Monoclinic K2AuCuS2 from first principles

K2AuCuS2 was modelled from Cs2AuCuSe2 (C2/m; itself a constructed crystal) by replacing Cs by K, then replacing Se by S.

Method
r2SCAN: meta-GGA DFT (our DFT code), gave the structure
HSE06: hybrid DFT (VASP), at the r2SCAN geometry
PBEsol: plane-wave DFT (VASP), relaxed for itself

Computing times, on virtual CPUs of a shared AMD EPYC server
Method | k-points | One run
r2SCAN (our DFT code) | 5×5×5 | 39 s on 1 CPU
PBEsol (VASP) | 5×5×5 | not given
r2SCAN+D4 (our DFT code) | 5×5×5 | 60 s on 1 CPU
TASK (GPAW) | 5×5×5 | not given
HSE06 (VASP) | 3×3×3 | not given
DSH (our DFT code) | 3×3×3 | 46 s on 1 CPU
One run is the wall time to compute the 6-atom cell from scratch, at fixed geometry with those k-points, plus any analysis of its bands, orbitals and charges, which differs between methods. One run of DSH (our DFT code) leaves out the run for its permittivity.

The formation energy's elemental references include the S8 molecule.

Structure
The crystal is monoclinic (C2/m). Its primitive cell in fractional coordinates:
a, b, c = 7.533, 7.533, 5.163 Å; α, β, γ = 91.09°, 91.09°, 36.33°
Cu 0 0 0
S 0.1284 0.1284 0.2249
S 0.8716 0.8716 0.7751
K 0.349 0.349 0.2567
K 0.651 0.651 0.7433
Au 0 0 0.5

Stability
At 0 K, r2SCAN finds no imaginary vibration at the zone centre.

Properties
Band gap (eV): r2SCAN gives 1.59, HSE06 gives 2.31, PBEsol gives 1.27
Formation energy (eV/atom): r2SCAN gives −0.873, PBEsol gives −0.718
Volume per atom (Å³): r2SCAN gives 28.92, PBEsol gives 28.55
Mean static permittivity: r2SCAN gives 8.9, PBEsol gives 10.9
Bulk modulus (GPa): PBEsol gives 19
Harmonic-mean electron mass (m_e): r2SCAN gives 0.359, PBEsol gives 0.322

In r2SCAN the gap is indirect; the valence edge is mainly Cu d, S p and Au d; the conduction edge is mainly K s, Au p and Cu p. The hybrid DSH in our DFT code disagrees on the band gap, giving 3.47 eV.